Relaxed structures from a DFT study of the 180° domain wall on (010) in polar orthorhombic (Pca21) Zr0.929Ce0.071O2

They can include metastable forms and reference structures, such as a clean host or a free molecule. Learned potentials proposed many of the starting structures, and made any amorphous part.

The alloy with the wall at one place (Ce4O112Zr52), relaxed in r2SCAN+rVV10:
168
Lattice="5.1139 5.2913 0.0003 -5.1139 5.2913 -0.0001 0.0018 0.0008 35.569" pbc="T T T"
O -1.287 1.377 0.218
O -3.849 6.537 0.217
O 1.275 6.548 0.221
O -1.281 6.678 0.237
Zr 2.582 5.123 1.144
Zr 0.057 8.118 1.147
Zr -0.006 2.825 1.155
Zr -2.527 5.096 1.153
O 1.853 3.339 2.031
O -3.16 3.293 2.126
O -0.652 4.588 2.168
O -0.703 9.802 2.234
O -0.586 1.939 2.909
O -3.218 5.912 2.876
O 2.007 5.914 2.94
O -0.453 7.187 2.892
Ce -2.431 7.814 3.826
Zr 0.069 0.163 3.918
Zr 0.108 5.431 3.896
Zr 2.639 7.76 3.887
O -1.186 3.857 4.884
O -3.729 4.042 4.868
O 1.344 4.111 4.966
O -1.134 9.218 4.971
O -1.2 1.243 5.279
O -1.146 6.488 5.299
O -3.78 6.641 5.335
O 1.383 6.722 5.274
Zr 0.087 2.808 6.271
Zr -2.472 5.119 6.254
Zr 2.655 5.147 6.293
Zr 0.118 8.094 6.288
O 1.95 3.338 7.268
O -3.176 3.352 7.273
O -0.631 4.574 7.281
O -0.616 9.878 7.307
O -0.627 1.936 7.975
O -3.15 5.984 7.988
O 1.925 6.007 7.973
O -0.605 7.239 7.988
Zr 0.113 0.168 8.973
Zr 0.081 5.452 8.968
Zr -2.462 7.776 8.974
Zr 2.655 7.764 8.967
O 1.369 4.07 9.922
O -1.189 3.867 9.957
O -3.737 4.058 9.968
O -1.178 9.167 9.984
O -1.17 1.215 10.347
O -3.732 6.717 10.341
O 1.393 6.701 10.347
O -1.169 6.515 10.361
Zr 0.067 2.805 11.318
Zr -2.446 5.107 11.326
Zr 2.651 5.128 11.315
Zr 0.128 8.104 11.315
O 1.861 3.379 12.245
O -3.142 3.316 12.321
O -0.633 4.564 12.358
O -0.69 9.778 12.428
O -0.578 1.917 13.048
O -3.214 5.943 13.002
O -0.447 7.157 13.024
O 2.022 5.942 13.081
Ce -2.378 7.821 13.995
Zr 0.114 0.164 14.079
Zr 0.157 5.422 14.059
Zr 2.686 7.767 14.051
O -1.13 3.856 15.05
O -3.677 4.051 15.027
O 1.4 4.117 15.134
O -1.081 9.22 15.144
O -1.145 1.246 15.447
O 1.436 6.72 15.44
O -1.091 6.491 15.461
O -3.726 6.642 15.499
Zr 0.142 2.811 16.439
Zr -2.415 5.118 16.419
Zr 2.715 5.149 16.46
Zr 0.182 8.105 16.451
O -3.074 3.322 17.396
O 2.029 3.33 17.415
O -0.541 4.597 17.423
O -0.524 9.9 17.455
O -0.543 1.96 18.173
O -3.08 5.966 18.172
O 2.003 5.983 18.175
O -0.537 7.254 18.166
Zr 0.112 5.473 19.13
Zr -2.436 7.76 19.128
Zr 2.685 7.762 19.142
Zr 0.135 0.176 19.16
O -3.728 3.906 20.046
O 1.375 3.923 20.089
O -1.178 4.026 20.086
O -1.187 9.307 20.107
O -1.159 1.262 20.545
O -1.153 6.563 20.526
O -3.705 6.694 20.523
O 1.399 6.684 20.527
Zr 0.092 8.111 21.449
Zr 0.087 2.842 21.458
Zr -2.437 5.114 21.461
Zr 2.619 5.113 21.456
O -4.3 4.607 22.335
O 0.718 4.646 22.431
O -1.792 3.349 22.47
O -1.741 8.715 22.538
O 0.772 2.03 23.185
O -1.852 6 23.217
O 3.125 6.033 23.208
O 0.67 7.313 23.238
Ce -0.002 0.123 24.148
Zr 0.038 5.481 24.182
Zr -2.513 7.774 24.224
Zr 2.575 7.8 24.201
O 1.293 3.912 25.175
O -1.242 4.078 25.18
O 1.34 9.121 25.236
O 3.806 3.996 25.298
O -1.295 1.446 25.622
O 1.284 6.527 25.584
O -3.767 6.601 25.638
O -1.239 6.7 25.588
Zr 0.023 2.843 26.561
Zr -2.488 5.136 26.574
Zr 2.524 5.133 26.584
Zr 0.025 8.079 26.597
O -4.307 4.577 27.491
O -1.795 3.391 27.618
O 0.703 4.63 27.569
O -1.743 8.752 27.718
O 0.757 2.013 28.272
O -1.851 6.032 28.303
O 3.114 6.081 28.283
O 0.664 7.287 28.348
Ce -0.062 0.121 29.245
Zr -0.01 5.465 29.321
Zr -2.558 7.78 29.342
Zr 2.533 7.818 29.321
O 1.238 3.896 30.288
O -1.306 4.09 30.314
O 3.758 4.016 30.411
O 1.278 9.117 30.39
O -1.345 1.454 30.72
O 1.241 6.515 30.703
O -1.29 6.694 30.705
O -3.827 6.59 30.764
Zr -0.021 2.823 31.683
Zr -2.582 5.133 31.702
Zr 2.497 5.13 31.713
Zr -0.037 8.086 31.719
O -1.895 3.344 32.684
O 3.201 3.332 32.718
O 0.638 4.618 32.659
O 0.65 9.901 32.678
O 0.643 1.975 33.435
O -1.893 5.981 33.434
O 3.217 5.98 33.427
O 0.674 7.25 33.436
Zr -0.001 0.182 34.391
Zr -0.009 5.47 34.403
Zr -2.572 7.767 34.423
Zr 2.565 7.761 34.39
O -1.26 3.915 35.348
O 1.29 4.035 35.309
O -3.812 4.018 35.35
O -1.251 9.218 35.371

The alloy with the wall at one place (Ce4O112Zr52), relaxed in r2SCAN+rVV10:
168
Lattice="5.1139 5.2913 -0.0002 -5.1139 5.2913 0.0003 -0.0013 0.0006 35.5681" pbc="T T T"
O -1.342 1.396 0.196
O -3.894 6.545 0.222
O 1.22 6.566 0.2
O -1.338 6.687 0.205
Zr -0.019 2.837 1.133
Zr -2.556 5.113 1.135
Zr 2.501 5.11 1.132
Zr -0.033 8.112 1.125
O 4.361 4.604 2.011
O 1.856 3.346 2.145
O -0.654 4.645 2.106
O 1.801 8.716 2.214
O -0.71 2.028 2.859
O -3.062 6.032 2.885
O 1.916 5.998 2.89
O -0.607 7.311 2.914
Ce 0.065 0.121 3.824
Zr 0.026 5.479 3.855
Zr -2.511 7.799 3.879
Zr 2.576 7.772 3.897
O -1.23 3.91 4.85
O 1.306 4.076 4.855
O -1.277 9.12 4.912
O -3.743 3.994 4.972
O 1.359 1.444 5.298
O -1.22 6.526 5.259
O 3.831 6.599 5.313
O 1.304 6.698 5.263
Zr 0.04 2.842 6.237
Zr 2.552 5.136 6.249
Zr -2.461 5.13 6.258
Zr 0.039 8.076 6.272
O -0.64 4.628 7.244
O 4.372 4.576 7.165
O 1.857 3.389 7.294
O -3.305 3.456 7.39
O -0.693 2.012 7.948
O 1.916 6.029 7.979
O -3.052 6.077 7.958
O -0.602 7.285 8.023
Ce -4.99 5.411 8.921
Zr 0.074 5.463 8.996
Zr -2.471 7.813 8.993
Zr 2.622 7.78 9.019
O -1.173 3.896 9.967
O 1.367 4.086 9.993
O -3.694 4.016 10.081
O -1.218 9.114 10.061
O -1.224 1.3 10.441
O -1.178 6.511 10.378
O -3.705 6.744 10.398
O 1.353 6.692 10.378
Zr 0.087 2.822 11.36
Zr -2.438 5.133 11.39
Zr 2.648 5.127 11.375
Zr 0.097 8.083 11.391
O -0.591 4.605 12.349
O -0.569 9.912 12.335
O -3.136 3.329 12.381
O 1.958 3.345 12.37
O -0.583 1.974 13.118
O -3.146 5.978 13.112
O 1.95 5.98 13.099
O -0.608 7.248 13.104
Zr 0.071 0.18 14.064
Zr 0.064 5.468 14.08
Zr -2.495 7.77 14.09
Zr 2.629 7.753 14.073
O 1.311 3.927 15.044
O -1.237 4.021 15.031
O 3.883 4.03 14.978
O 1.324 9.202 15.023
O 1.344 1.392 15.482
O -1.208 6.542 15.458
O 3.902 6.542 15.467
O 1.345 6.662 15.461
Zr 0.004 2.824 16.394
Zr -2.531 5.098 16.396
Zr 2.596 5.12 16.388
Zr 0.066 8.117 16.395
O -1.791 8.63 17.276
O -1.895 3.29 17.368
O -4.404 4.589 17.411
O 0.765 4.508 17.478
O 0.513 1.895 18.138
O -1.836 5.91 18.119
O 3.167 5.912 18.183
O 0.645 7.229 18.151
Zr -0.047 0.138 19.142
Ce -2.622 7.812 19.07
Zr 2.535 7.759 19.129
Zr -0.008 5.454 19.16
O -1.324 4.041 20.111
O 1.247 9.148 20.126
O 1.195 3.926 20.215
O 3.831 4.11 20.211
O -1.323 1.429 20.517
O -3.907 6.487 20.544
O 1.261 6.533 20.521
O -1.273 6.64 20.578
Zr -0.056 2.802 21.531
Zr -2.58 5.118 21.498
Zr 2.519 5.146 21.536
Zr -0.026 8.098 21.514
O -1.877 3.35 22.517
O 0.677 4.586 22.55
O -1.889 8.628 22.512
O 0.692 9.864 22.525
O 0.666 1.947 23.231
O -1.902 5.983 23.231
O 3.25 6.005 23.216
O 0.688 7.226 23.218
Zr -0.021 0.159 24.212
Zr -0.052 5.458 24.217
Zr -2.591 7.775 24.217
Zr 2.519 7.763 24.21
O 1.239 3.875 25.226
O -1.316 4.057 25.211
O 3.806 4.069 25.166
O 1.25 9.157 25.2
O -1.332 1.409 25.591
O -3.884 6.514 25.605
O 1.231 6.505 25.59
O -1.32 6.716 25.584
Zr -0.067 2.812 26.558
Zr -2.606 5.106 26.569
Zr 2.524 5.126 26.558
Zr -0.006 8.095 26.561
O -1.8 8.669 27.489
O -1.91 3.315 27.565
O 0.695 9.853 27.602
O 0.75 4.487 27.669
O -1.841 5.94 28.247
O 0.51 1.865 28.267
O 3.154 5.942 28.323
O 0.637 7.208 28.293
Ce 2.44 2.528 29.239
Zr -0.095 0.132 29.301
Zr -0.054 5.452 29.324
Zr 2.488 7.766 29.294
O -1.378 4.048 30.275
O 1.192 9.147 30.297
O 1.14 3.926 30.382
O 3.777 4.118 30.373
O 1.151 1.198 30.707
O -1.376 1.43 30.682
O 1.206 6.536 30.688
O -1.328 6.638 30.744
Zr -0.117 2.808 31.697
Zr -2.64 5.115 31.664
Zr 2.462 5.149 31.701
Zr -0.084 8.104 31.68
O 3.129 3.316 32.641
O -1.964 3.332 32.655
O 0.584 4.608 32.688
O 0.603 9.884 32.677
O 0.591 1.961 33.419
O -1.97 5.964 33.423
O 3.169 5.982 33.411
O 0.611 7.249 33.406
Zr -0.058 0.169 34.395
Zr -0.069 5.477 34.381
Zr -2.625 7.758 34.369
Zr 2.496 7.762 34.387
O -1.315 3.918 35.338
O -3.862 4.011 35.35
O 1.238 4.027 35.329
O -1.321 9.2 35.284

The alloy with the wall at one place (Ce4O112Zr52), relaxed in r2SCAN+rVV10:
168
Lattice="5.1139 5.2913 0 -5.1139 5.2913 0 -0.0032 0.0011 35.5681" pbc="T T T"
O 1.207 1.253 0.221
O 1.207 6.566 0.199
O -1.352 6.687 0.204
O 3.758 6.687 0.195
Zr -0.032 2.837 1.13
Zr -2.569 5.112 1.132
Zr 2.489 5.109 1.13
Zr -0.045 8.112 1.123
O 4.352 4.607 2.007
O 1.847 3.342 2.139
O -0.665 4.645 2.102
O 1.792 8.711 2.207
O -0.72 2.029 2.859
O -3.073 6.028 2.885
O 1.905 5.996 2.891
O -0.618 7.311 2.913
Ce 0.05 0.122 3.823
Zr 0.011 5.479 3.853
Zr -2.527 7.795 3.875
Zr 2.562 7.77 3.894
O -1.246 3.913 4.843
O 1.29 4.069 4.843
O -1.293 9.121 4.9
O -3.759 3.986 4.96
O 1.344 1.434 5.299
O -1.235 6.531 5.259
O 3.816 6.607 5.314
O 1.29 6.691 5.265
Zr 0.03 2.842 6.234
Zr 2.541 5.128 6.238
Zr -2.473 5.122 6.25
Zr 0.027 8.077 6.264
O 4.398 4.605 7.125
O -0.624 4.644 7.216
O 1.884 3.367 7.257
O -3.29 3.439 7.364
O -0.681 2.037 7.967
O 1.915 6.002 7.989
O -3.043 6.058 7.973
O -0.596 7.311 8.042
Ce 0.104 0.111 8.912
Zr 0.023 5.471 8.996
Zr 2.585 7.741 9.01
Zr -2.509 7.808 8.994
O 1.277 3.928 9.942
O -1.264 4.039 9.949
O 3.818 3.981 10.009
O 1.345 9.12 10.071
O -1.267 1.312 10.43
O -1.233 6.554 10.386
O 1.3 6.627 10.38
O -3.748 6.703 10.406
Zr 0.018 2.823 11.333
Zr -2.523 5.113 11.36
Zr 2.564 5.122 11.35
Zr 0.003 8.079 11.368
O -4.435 4.614 12.329
O 0.686 4.612 12.326
O -1.876 8.623 12.348
O -1.845 3.352 12.354
O 0.668 1.971 13.079
O -1.872 5.986 13.081
O 3.224 5.981 13.079
O 0.691 7.247 13.083
Zr -0.004 0.172 14.04
Zr 2.559 7.761 14.043
Zr -0.009 5.458 14.053
Zr -2.565 7.775 14.063
O 1.27 3.889 15.048
O -1.279 4.059 15.044
O 3.839 4.065 15
O 1.284 9.168 15.021
O -1.297 1.41 15.43
O -3.85 6.524 15.439
O 1.265 6.509 15.432
O -1.282 6.709 15.419
Zr -0.034 2.817 16.391
Zr -2.573 5.109 16.398
Zr 2.56 5.13 16.392
Zr 0.031 8.099 16.388
O -1.767 8.669 17.319
O -1.876 3.318 17.397
O -4.385 4.562 17.432
O 0.788 4.484 17.503
O 0.539 1.865 18.097
O -1.811 5.941 18.077
O 0.668 7.208 18.122
O 3.186 5.942 18.155
Zr -0.065 0.131 19.132
Ce -2.645 7.823 19.066
Zr 2.516 7.77 19.125
Zr -0.024 5.453 19.154
O -1.35 4.057 20.114
O 1.22 9.142 20.132
O 1.169 3.921 20.222
O 3.805 4.122 20.213
O -1.345 1.44 20.508
O -3.932 6.483 20.532
O 1.237 6.529 20.514
O -1.297 6.65 20.568
Zr -0.082 2.804 21.533
Zr -2.604 5.125 21.498
Zr 2.495 5.152 21.537
Zr -0.051 8.1 21.515
O 3.208 3.343 22.514
O -1.896 3.357 22.519
O 0.673 9.866 22.527
O 0.66 4.588 22.554
O 0.651 1.948 23.227
O -1.917 5.99 23.227
O 3.235 6.012 23.213
O 0.673 7.228 23.215
Zr -0.04 0.162 24.211
Zr -0.071 5.461 24.217
Zr -2.611 7.779 24.217
Zr 2.5 7.768 24.21
O 1.22 3.877 25.227
O -1.335 4.061 25.212
O 3.787 4.073 25.166
O 1.231 9.159 25.201
O -1.351 1.413 25.59
O -3.903 6.516 25.604
O 1.212 6.508 25.59
O -1.34 6.72 25.583
Zr -0.086 2.814 26.558
Zr -2.625 5.109 26.569
Zr 2.505 5.13 26.558
Zr -0.025 8.098 26.561
O -1.819 8.672 27.489
O -1.928 3.318 27.565
O 0.677 9.855 27.602
O 0.732 4.49 27.669
O -1.857 5.943 28.246
O 0.493 1.867 28.266
O 3.137 5.944 28.323
O 0.62 7.21 28.292
Ce 2.424 2.53 29.238
Zr -0.111 0.134 29.301
Zr -0.07 5.454 29.324
Zr 2.472 7.768 29.294
O -1.394 4.05 30.274
O 1.176 9.149 30.297
O 1.125 3.927 30.381
O 3.761 4.119 30.373
O 1.135 1.199 30.706
O 1.19 6.538 30.687
O -1.343 6.639 30.744
O 3.722 6.723 30.682
Zr -0.132 2.809 31.697
Zr -2.656 5.116 31.663
Zr 2.446 5.15 31.7
Zr -0.1 8.105 31.68
O 3.113 3.317 32.64
O -1.979 3.333 32.654
O 0.568 4.61 32.686
O 0.587 9.885 32.675
O 0.576 1.962 33.419
O -1.985 5.964 33.422
O 3.154 5.982 33.41
O 0.596 7.25 33.406
Zr -0.072 0.169 34.394
Zr -0.083 5.478 34.381
Zr -2.639 7.758 34.367
Zr 2.482 7.762 34.386
O -1.331 3.918 35.335
O -3.878 4.012 35.346
O 1.223 4.028 35.327
O -1.336 9.2 35.281

The alloy with the wall at one place (Ce4O112Zr52), relaxed in r2SCAN+rVV10:
168
Lattice="5.1139 5.2913 0 -5.1139 5.2913 0 -0.0032 0.0011 35.5681" pbc="T T T"
O -1.296 1.395 0.192
O -3.847 6.544 0.218
O 1.266 6.566 0.197
O -1.292 6.685 0.201
Zr 0.026 2.835 1.128
Zr -2.511 5.113 1.131
Zr 2.546 5.11 1.128
Zr 0.013 8.111 1.121
O 4.406 4.604 2.005
O 1.9 3.345 2.14
O -0.611 4.644 2.101
O -3.269 3.423 2.208
O -0.668 2.029 2.855
O -3.021 6.029 2.882
O 1.958 5.996 2.886
O -0.566 7.311 2.91
Ce 0.102 0.121 3.819
Zr 0.064 5.478 3.85
Zr -2.474 7.797 3.874
Zr 2.613 7.771 3.892
O -1.194 3.909 4.845
O 1.341 4.076 4.85
O -1.241 9.119 4.906
O -3.707 3.993 4.968
O -1.248 1.306 5.307
O 1.393 1.445 5.292
O -1.185 6.524 5.254
O 1.339 6.699 5.257
Zr 0.072 2.84 6.232
Zr 2.584 5.136 6.243
Zr -2.428 5.131 6.253
Zr 0.072 8.075 6.267
O -0.612 4.625 7.24
O 4.4 4.572 7.162
O 1.886 3.39 7.288
O -3.28 3.459 7.389
O -0.666 2.01 7.939
O -3.025 6.078 7.95
O 1.942 6.03 7.969
O -0.575 7.284 8.014
Ce -4.961 5.407 8.914
Zr 0.102 5.462 8.989
Zr -2.442 7.815 8.986
Zr 2.649 7.779 9.013
O -1.147 3.888 9.966
O 1.393 4.091 9.988
O -3.668 4.019 10.088
O -1.19 9.108 10.064
O -1.199 1.287 10.428
O -1.153 6.502 10.368
O 1.376 6.701 10.365
O -3.681 6.75 10.382
Zr 0.106 2.815 11.356
Zr -2.417 5.138 11.386
Zr 2.665 5.129 11.372
Zr 0.114 8.076 11.394
O -3.164 3.354 12.413
O 1.946 3.355 12.374
O -0.601 4.586 12.366
O -0.602 9.882 12.374
O -0.597 1.949 13.085
O -3.158 5.997 13.076
O 1.934 6.002 13.064
O -0.62 7.23 13.085
Zr 0.108 0.168 14.062
Zr 0.094 5.458 14.077
Zr -2.472 7.781 14.079
Zr 2.664 7.759 14.065
O -1.187 3.878 15.042
O 1.368 4.068 15.021
O -3.741 4.06 15.07
O -1.18 9.175 15.065
O -3.735 6.708 15.438
O 1.39 6.692 15.447
O -1.166 1.214 15.455
O -1.171 6.527 15.464
Zr 0.065 2.808 16.409
Zr -2.446 5.106 16.423
Zr 2.653 5.126 16.415
Zr 0.128 8.111 16.408
O 1.895 3.344 17.309
O -3.114 3.295 17.394
O -0.598 4.581 17.423
O -0.669 9.79 17.503
O -3.198 5.912 18.124
O -0.434 7.174 18.141
O -0.574 1.942 18.161
O 2.03 5.912 18.204
Ce -2.398 7.824 19.09
Zr 0.077 0.198 19.174
Zr 0.116 5.424 19.163
Zr 2.636 7.754 19.155
O -3.768 3.9 20.113
O -1.223 4.011 20.108
O 1.316 3.952 20.182
O 3.956 4.107 20.23
O -1.201 1.306 20.55
O -1.137 6.524 20.572
O -3.772 6.621 20.596
O 1.378 6.675 20.553
Zr 0.058 2.811 21.519
Zr -2.489 5.111 21.494
Zr 2.614 5.146 21.536
Zr 0.087 8.119 21.526
O -1.819 3.328 22.496
O -4.355 4.587 22.517
O 0.736 4.6 22.522
O -1.833 8.608 22.489
O -1.844 5.974 23.239
O 3.293 5.984 23.245
O 0.739 7.239 23.245
O 0.707 1.965 23.26
Zr 0.05 0.166 24.22
Zr 0.023 5.46 24.217
Zr -2.52 7.771 24.216
Zr 2.596 7.763 24.211
O 1.311 3.883 25.218
O -1.243 4.051 25.204
O 3.879 4.06 25.159
O 1.323 9.164 25.196
O -1.257 1.403 25.598
O -3.809 6.52 25.612
O 1.304 6.509 25.597
O -1.247 6.707 25.583
Zr 0.005 2.814 26.555
Zr -2.534 5.104 26.567
Zr 2.595 5.125 26.555
Zr 0.064 8.095 26.557
O -1.736 8.664 27.483
O -1.845 3.313 27.56
O -4.354 4.563 27.598
O 0.815 4.487 27.665
O -1.78 5.939 28.247
O 0.568 1.866 28.267
O 3.213 5.94 28.324
O 0.697 7.208 28.293
Ce -2.613 7.819 29.236
Zr -0.034 0.131 29.298
Zr 0.007 5.452 29.322
Zr 2.549 7.765 29.291
O -1.32 4.047 30.271
O 1.251 9.147 30.294
O 1.199 3.925 30.378
O 3.836 4.116 30.37
O -1.317 1.428 30.68
O -3.904 6.489 30.704
O 1.264 6.537 30.686
O -1.269 6.636 30.742
Zr -0.06 2.808 31.693
Zr -2.584 5.114 31.66
Zr 2.519 5.147 31.697
Zr -0.028 8.104 31.677
O 3.182 3.314 32.637
O -1.91 3.33 32.651
O 0.637 4.609 32.684
O 0.656 9.884 32.673
O 0.641 1.96 33.417
O -1.92 5.963 33.419
O 3.219 5.981 33.408
O 0.661 7.249 33.404
Zr -0.009 0.167 34.391
Zr -0.021 5.476 34.377
Zr -2.576 7.757 34.364
Zr 2.545 7.762 34.383
O -1.27 3.917 35.334
O -3.817 4.011 35.346
O 1.283 4.027 35.326
O -1.276 9.199 35.279

The alloy with the wall at one place (Ce4O112Zr52), relaxed in r2SCAN+rVV10:
168
Lattice="5.1139 5.2913 0 -5.1139 5.2913 0 -0.0032 0.0011 35.5681" pbc="T T T"
O -1.291 1.393 0.192
O -3.843 6.543 0.219
O 1.271 6.564 0.197
O -1.287 6.683 0.201
Zr 0.03 2.834 1.129
Zr -2.508 5.111 1.131
Zr 2.55 5.108 1.128
Zr 0.017 8.109 1.121
O 4.41 4.603 2.005
O 1.903 3.344 2.14
O -0.608 4.643 2.102
O -3.266 3.421 2.209
O -0.666 2.028 2.855
O -3.019 6.027 2.882
O 1.96 5.994 2.887
O -0.564 7.31 2.91
Ce 0.103 0.12 3.82
Zr 0.065 5.478 3.851
Zr -2.472 7.796 3.875
Zr 2.615 7.77 3.893
O -1.194 3.908 4.846
O 1.341 4.075 4.851
O -1.24 9.118 4.907
O -3.707 3.992 4.969
O -1.247 1.305 5.308
O 1.394 1.444 5.292
O -1.185 6.523 5.254
O 1.339 6.698 5.258
Zr 0.072 2.839 6.233
Zr 2.584 5.135 6.244
Zr -2.428 5.13 6.255
Zr 0.072 8.074 6.268
O -0.615 4.623 7.242
O 4.397 4.57 7.164
O 1.883 3.391 7.291
O -3.283 3.46 7.392
O -0.669 2.009 7.94
O 1.939 6.031 7.97
O -3.027 6.079 7.95
O -0.578 7.283 8.016
Ce -4.962 5.407 8.916
Zr 0.1 5.462 8.991
Zr -2.443 7.815 8.987
Zr 2.648 7.779 9.015
O -1.148 3.887 9.97
O 1.392 4.091 9.991
O -3.67 4.02 10.091
O -1.191 9.108 10.068
O -1.201 1.286 10.429
O -1.155 6.501 10.37
O 1.374 6.702 10.367
O -3.683 6.751 10.384
Zr 0.104 2.814 11.358
Zr -2.419 5.139 11.39
Zr 2.663 5.13 11.375
Zr 0.112 8.075 11.397
O -3.17 3.357 12.419
O 1.94 3.358 12.38
O -0.608 4.583 12.373
O -0.608 9.879 12.382
O -0.601 1.947 13.085
O -3.163 5.999 13.078
O 1.93 6.004 13.065
O -0.624 7.228 13.086
Zr 0.11 0.167 14.066
Zr 0.097 5.455 14.08
Zr -2.47 7.784 14.081
Zr 2.666 7.76 14.067
O 1.372 4.072 15.033
O -1.184 3.872 15.057
O -3.738 4.066 15.079
O -1.177 9.167 15.078
O -3.732 6.718 15.439
O 1.393 6.7 15.447
O -1.164 1.207 15.454
O -1.168 6.517 15.464
Zr 0.064 2.802 16.422
Zr -2.448 5.109 16.428
Zr 2.653 5.129 16.423
Zr 0.128 8.106 16.417
O 1.859 3.375 17.348
O -3.144 3.313 17.424
O -0.637 4.561 17.462
O -0.694 9.776 17.53
O -3.224 5.939 18.105
O -0.454 7.156 18.126
O -0.585 1.917 18.153
O 2.015 5.939 18.187
Ce -2.39 7.817 19.097
Zr 0.102 0.162 19.185
Zr 0.145 5.423 19.163
Zr 2.675 7.767 19.157
O -3.69 4.05 20.134
O -1.146 3.856 20.156
O 1.385 4.115 20.24
O -1.097 9.217 20.241
O -1.16 1.247 20.549
O 1.422 6.721 20.544
O -1.106 6.489 20.564
O -3.74 6.641 20.607
Zr 0.128 2.812 21.543
Zr -2.434 5.119 21.528
Zr 2.698 5.148 21.563
Zr 0.16 8.101 21.555
O -3.104 3.331 22.514
O 2.014 3.33 22.528
O -0.568 4.593 22.53
O -0.533 9.91 22.535
O -0.575 1.964 23.274
O -3.101 5.968 23.288
O 1.978 5.985 23.273
O -0.558 7.257 23.27
Zr 0.107 0.182 24.244
Zr 0.082 5.468 24.239
Zr 2.653 7.756 24.245
Zr -2.455 7.764 24.253
O -3.762 3.909 25.185
O 1.339 3.926 25.202
O -1.213 4.018 25.201
O -1.201 9.324 25.157
O -1.191 1.258 25.631
O -1.181 6.54 25.626
O 1.372 6.666 25.632
O -3.742 6.687 25.655
Zr 0.031 2.829 26.56
Zr -2.505 5.097 26.565
Zr 2.617 5.12 26.552
Zr 0.088 8.117 26.563
O -1.773 8.628 27.445
O -1.878 3.29 27.535
O 0.78 4.516 27.637
O -4.386 4.593 27.572
O 0.529 1.899 28.308
O -1.819 5.909 28.289
O 3.184 5.914 28.349
O 0.659 7.232 28.324
Ce -2.602 7.81 29.241
Zr -0.029 0.14 29.307
Zr 0.01 5.456 29.328
Zr 2.554 7.758 29.296
O -1.308 4.034 30.269
O 1.263 9.156 30.288
O 1.211 3.933 30.37
O 3.849 4.108 30.367
O -1.308 1.419 30.689
O -3.892 6.495 30.716
O 1.275 6.543 30.695
O -1.258 6.628 30.753
Zr -0.048 2.809 31.691
Zr -2.573 5.109 31.661
Zr 2.529 5.143 31.696
Zr -0.016 8.105 31.676
O -1.905 3.326 32.65
O 3.186 3.311 32.635
O 0.641 4.608 32.68
O 0.662 9.883 32.672
O 0.642 1.96 33.419
O -1.918 5.959 33.423
O 3.221 5.977 33.411
O 0.663 7.248 33.407
Zr -0.004 0.166 34.392
Zr -0.016 5.474 34.377
Zr -2.571 7.755 34.364
Zr 2.55 7.759 34.383
O -1.266 3.916 35.334
O -3.813 4.01 35.346
O 1.288 4.026 35.325
O -1.271 9.197 35.279
